Relaxed crystal structures

Sc4O5 (I4/m), no spin, relaxed in r2SCAN:
{"group": "I4/m", "cell": {"a": 6.948, "c": 4.333}, "sites": [["Sc", "8h", 0.3943, 0.2086, 0], ["O", "8h", 0.1022, 0.3151, 0], ["O", "2b", 0, 0, 0.5]]}

Ti2ZnO (P63/mmc), relaxed in r2SCAN:
{"group": "P6_3/mmc", "cell": {"a": 2.982, "c": 13.349}, "sites": [["Ti", "4f", "1/3", "2/3", 0.0888], ["Zn", "2d", "1/3", "2/3", 0.75], ["O", "2a", 0, 0, 0]]}
